Relaxed point defects in Hf5BN4 (I4/m)

Each is one defect in a periodic cell, named by the atoms that it adds and removes. Nearby atoms may have rearranged, and its site needn't be the most stable one. Unless it was free, the lattice is the bulk crystal's, which may come from another functional.

Ge in place of one Hf atom (B8GeHf39N32), relaxed in r2SCAN:
80
Lattice="-7.2628 7.2628 0 7.2628 0 9.1281 14.5256 14.5256 18.2561" pbc="T T T"
N -1.425 4.361 2.278
Hf -5.081 7.985 2.272
Hf 1.462 2.929 4.605
B 3.64 3.635 4.578
N 0.742 5.07 4.571
N -2.191 6.527 4.566
Hf -2.916 8.718 4.57
N 4.37 1.435 6.848
Hf 3.64 3.625 6.853
Hf 0.714 5.095 6.857
N 2.898 5.828 6.853
B 0.008 7.272 6.852
Hf 2.182 7.985 6.858
Hf -0.689 9.446 6.878
N -1.425 11.624 6.852
Hf 7.259 0.031 9.129
N 6.368 2.14 9.129
Hf 5.832 4.308 9.129
Hf 2.936 5.779 9.129
N 5.073 6.508 9.129
N 2.252 7.926 9.129
Hf 4.355 8.696 9.129
Ge 1.653 10.24 9.129
B 3.615 10.891 9.129
N 0.736 12.405 9.129
Hf 7.983 5.091 11.392
Hf 5.092 6.548 11.405
B 7.261 7.264 11.413
N 4.368 8.704 11.416
Hf 6.545 9.445 11.415
Hf 3.628 10.895 11.437
N 5.821 11.637 11.407
N 2.893 13.088 11.418
Hf 2.167 15.235 11.415
N 8.715 2.896 11.505
Hf 10.186 5.809 13.698
Hf 7.266 7.27 13.697
N 9.46 8.004 13.693
N 6.532 9.459 13.702
Hf 8.725 10.191 13.653
Hf 5.819 11.606 13.699
N 8.004 12.333 13.687
N 5.072 13.79 13.693
Hf 4.347 15.981 13.688
N 8.715 10.159 15.88
Hf 10.891 10.895 15.949
Hf 12.355 6.548 15.981
N 11.631 8.704 15.971
Hf 7.983 12.353 15.994
N 10.156 13.088 15.968
B 7.261 14.526 15.973
Hf 9.429 15.234 15.972
Hf 6.545 16.708 15.971
N 5.822 18.9 15.979
Hf 14.515 7.304 18.257
N 13.774 9.474 18.257
Hf 13.078 11.615 18.257
Hf 10.163 13.089 18.257
N 12.334 13.781 18.257
N 9.428 15.271 18.257
Hf 11.562 15.958 18.257
Hf 8.709 17.446 18.257
B 10.895 18.149 18.257
N 7.996 19.601 18.257
N 15.964 10.159 20.529
Hf 15.239 12.358 20.53
Hf 12.348 13.818 20.534
B 14.533 14.535 20.535
N 11.632 15.961 20.538
Hf 13.836 16.708 20.509
Hf 10.903 18.151 20.533
N 10.161 20.353 20.533
Hf 17.448 13.072 22.817
Hf 14.529 14.533 22.817
N 16.723 15.267 22.822
N 13.794 16.722 22.812
B 10.903 18.16 22.809
Hf 13.082 18.869 22.815
Hf 19.611 13.818 25.109
N 15.964 17.422 25.114

Ge in place of one B atom (B7GeHf40N32), relaxed in r2SCAN:
80
Lattice="-7.2628 7.2628 0 7.2628 0 9.1281 14.5256 14.5256 18.2561" pbc="T T T"
N -1.449 4.411 2.282
Hf -4.923 8.034 2.282
Hf 1.457 2.924 4.563
B 3.631 3.631 4.566
N 0.731 5.074 4.565
N -2.188 6.532 4.565
Hf -2.913 8.723 4.578
N 4.37 1.437 6.847
Hf 3.631 3.631 6.846
Hf 0.72 5.08 6.836
N 2.893 5.826 6.847
B 0 7.263 6.798
Hf 2.183 7.983 6.836
Hf -0.72 9.446 6.836
N -1.437 11.633 6.845
Hf 0 7.263 8.985
N 6.526 2.199 9.112
B 3.631 3.631 9.126
Hf 5.802 4.35 9.114
Hf 2.924 5.806 9.129
N 5.074 6.532 9.127
Hf 7.263 7.263 9.142
N 2.199 8 9.112
Hf 4.35 8.723 9.114
Hf 1.457 10.187 9.129
N 0.731 12.337 9.127
N 8.696 2.897 11.41
Hf 7.999 5.102 11.41
Hf 5.102 6.527 11.41
B 7.263 7.263 11.41
N 4.411 8.712 11.41
Hf 6.527 9.423 11.41
Hf 3.631 10.894 11.41
N 5.83 11.628 11.41
N 2.852 13.077 11.41
Hf 2.161 15.262 11.41
Hf 10.175 5.802 13.706
Hf 7.263 7.263 13.678
N 9.451 7.994 13.693
N 6.532 9.451 13.693
Hf 8.723 10.175 13.706
B 10.894 10.894 13.694
Hf 5.806 11.602 13.691
N 8 12.327 13.708
N 5.064 13.789 13.708
Hf 4.339 15.983 13.691
Hf 7.263 14.526 13.835
Hf 12.342 6.543 15.984
N 11.633 8.7 15.973
N 8.7 10.156 15.975
Hf 10.894 10.894 15.974
Hf 7.983 12.342 15.984
N 10.156 13.089 15.973
B 7.263 14.526 16.022
Hf 9.446 15.246 15.984
Hf 6.543 16.709 15.984
N 5.826 18.895 15.975
Hf 10.175 13.065 18.242
N 12.327 13.789 18.24
Hf 8.723 17.438 18.242
N 8 19.59 18.24
N 13.794 9.451 18.255
B 10.894 10.894 18.254
Hf 13.068 11.602 18.257
N 9.451 15.257 18.255
Hf 11.602 15.983 18.257
N 15.975 10.115 20.538
Hf 15.297 12.186 20.538
Hf 12.186 13.755 20.538
Ge 14.526 14.526 20.538
N 11.628 15.958 20.538
Hf 13.755 16.865 20.538
Hf 10.894 18.157 20.538
N 10.16 20.356 20.538
Hf 17.449 13.068 22.819
N 16.724 15.263 22.837
N 13.789 16.724 22.837
Hf 13.065 18.876 22.834
Hf 19.605 13.805 25.092
N 15.963 17.419 25.101

Ge in place of one N atom (B8GeHf40N31), relaxed in r2SCAN:
80
Lattice="-7.2628 7.2628 0 7.2628 0 9.1281 14.5256 14.5256 18.2561" pbc="T T T"
N -1.472 4.359 2.314
Hf -5.081 7.966 2.299
Hf 1.461 2.904 4.58
B 3.627 3.628 4.561
N 0.737 5.069 4.631
N -2.195 6.529 4.564
Hf -0.011 7.279 4.572
Hf -2.919 8.721 4.563
N 4.368 1.439 6.84
Hf 3.624 3.629 6.839
N 2.898 5.821 6.846
B 0.007 7.263 6.846
Hf 2.182 7.966 6.829
Hf -0.709 9.44 6.847
N -1.472 11.622 6.814
Hf 0.712 5.085 6.854
N 6.506 2.161 9.128
Hf 5.697 4.294 9.128
Hf 2.909 5.801 9.128
N 5.033 6.546 9.128
N 2.223 7.954 9.128
Hf 4.342 8.721 9.128
Hf 1.479 10.017 9.128
Ge 0.75 12.355 9.128
N 8.716 2.856 11.446
Hf 5.087 6.55 11.406
B 7.259 7.276 11.431
N 4.365 8.7 11.414
Hf 6.544 9.451 11.426
Hf 3.625 10.901 11.411
N 5.824 11.635 11.411
N 2.928 13.102 11.443
Hf 2.18 15.235 11.412
Hf 7.964 5.074 11.579
N 8 12.332 13.626
Hf 10.195 5.81 13.701
N 9.458 7.998 13.692
N 6.523 9.456 13.693
Hf 8.724 10.167 13.676
B 10.89 10.891 13.696
Hf 5.795 11.599 13.681
N 5.068 13.792 13.692
Hf 4.343 15.984 13.693
Hf 7.964 12.336 15.805
N 8.716 10.118 15.939
N 10.191 13.102 15.941
Hf 12.35 6.55 15.978
N 11.628 8.7 15.97
Hf 10.888 10.901 15.973
B 7.259 14.539 15.953
Hf 9.442 15.235 15.973
Hf 6.544 16.713 15.958
N 5.824 18.898 15.973
Hf 14.482 7.421 18.256
N 13.769 9.499 18.256
B 10.904 10.89 18.256
Hf 13.079 11.606 18.256
Hf 10.34 13.14 18.256
N 12.393 13.807 18.256
Hf 14.521 14.51 18.256
N 9.463 15.302 18.256
Hf 11.611 15.986 18.256
Hf 8.706 17.447 18.256
B 10.854 18.144 18.256
N 7.997 19.594 18.256
N 15.96 10.159 20.536
Hf 15.237 12.348 20.53
B 14.532 14.526 20.538
N 11.631 15.964 20.544
Hf 13.817 16.703 20.537
Hf 10.887 18.154 20.546
N 10.16 20.347 20.538
Hf 12.362 13.82 20.554
Hf 17.458 13.073 22.812
Hf 14.514 14.542 22.812
N 16.721 15.261 22.82
N 13.786 16.719 22.819
Hf 13.057 18.862 22.832
Hf 19.624 13.82 25.086
N 15.96 17.422 25.104
